Relaxed structures: VNi6In

In VNi6In, a fraction x of the V atoms was replaced by Nb. Every composition used one cell of 16 atoms with 2 of these sites, and the atoms and the lattice relaxed.

VNi6In (P4/mmm), relaxed in PBEsol (VASP):
{"group": "P4/mmm", "cell": {"a": 3.595, "c": 7.169}, "sites": [["In", "1b", 0, 0, 0.5], ["Ni", "1c", 0.5, 0.5, 0], ["Ni", "1d", 0.5, 0.5, 0.5], ["Ni", "4i", 0, 0.5, 0.231], ["V", "1a", 0, 0, 0]]}

NbVNi12In2 (I4/mmm), relaxed in PBEsol (VASP):
{"group": "I4/mmm", "cell": {"a": 5.13, "c": 14.442}, "sites": [["In", "4e", 0, 0, 0.2464], ["Nb", "2a", 0, 0, 0], ["Ni", "4c", 0, 0.5, 0], ["Ni", "4d", 0, 0.5, 0.25], ["Ni", "16m", 0.2441, 0.2441, 0.3821], ["V", "2b", 0, 0, 0.5]]}

NbNi6In (P4/mmm), relaxed in r2SCAN (VASP):
{"group": "P4/mmm", "cell": {"a": 3.669, "c": 7.318}, "sites": [["In", "1b", 0, 0, 0.5], ["Nb", "1a", 0, 0, 0], ["Ni", "1c", 0.5, 0.5, 0], ["Ni", "1d", 0.5, 0.5, 0.5], ["Ni", "4i", 0, 0.5, 0.2404]]}

NbNi6In (P4/mmm), relaxed in PBEsol (VASP):
{"group": "P4/mmm", "cell": {"a": 3.651, "c": 7.293}, "sites": [["In", "1b", 0, 0, 0.5], ["Nb", "1a", 0, 0, 0], ["Ni", "1c", 0.5, 0.5, 0], ["Ni", "1d", 0.5, 0.5, 0.5], ["Ni", "4i", 0, 0.5, 0.2404]]}
